Relaxed surfaces of GaAsBeI (P-3m1)

Miller indices refer to the conventional cell with roughly a = 3.9 Å, c = 14.0 Å. A slab's termination, or an adsorbate's site, needn't be the most stable one. Unless it was free, the lattice is the bulk crystal's, which may come from another functional.

A (0001) slab (2 As, 2 Be, 2 Ga and 2 I atoms), relaxed in r2SCAN+rVV10:
8
Lattice="3.9154 0 0 -1.9577 3.3909 0 0 0 25.025" pbc="T T F"
I 0 2.261 7.057
Be 1.958 1.13 8.253
As 1.958 1.13 10.352
Ga 0 0 11.295
Ga 0 0 13.73
As 0 2.261 14.673
Be 0 2.261 16.772
I 1.958 1.13 17.968

A (0001) slab (4 As, 4 Be, 4 Ga and 4 I atoms), relaxed in r2SCAN+rVV10 with the first 8 atoms held:
16
Lattice="3.9154 0 0 -1.9577 3.3909 0 0 0 39.2761" pbc="T T F"
Ga 0 0 13.728
As 0 2.261 14.656
Be 0 2.261 16.744
I 1.958 1.13 17.885
I 0 2.261 21.391
Be 1.958 1.13 22.532
As 1.958 1.13 24.62
Ga 0 0 25.548
I 0 2.261 7.057
Be 1.958 1.13 8.253
As 1.958 1.13 10.352
Ga 0 0 11.295
Ga 0 0 27.981
As 0 2.261 28.924
Be 0 2.261 31.023
I 1.958 1.13 32.219
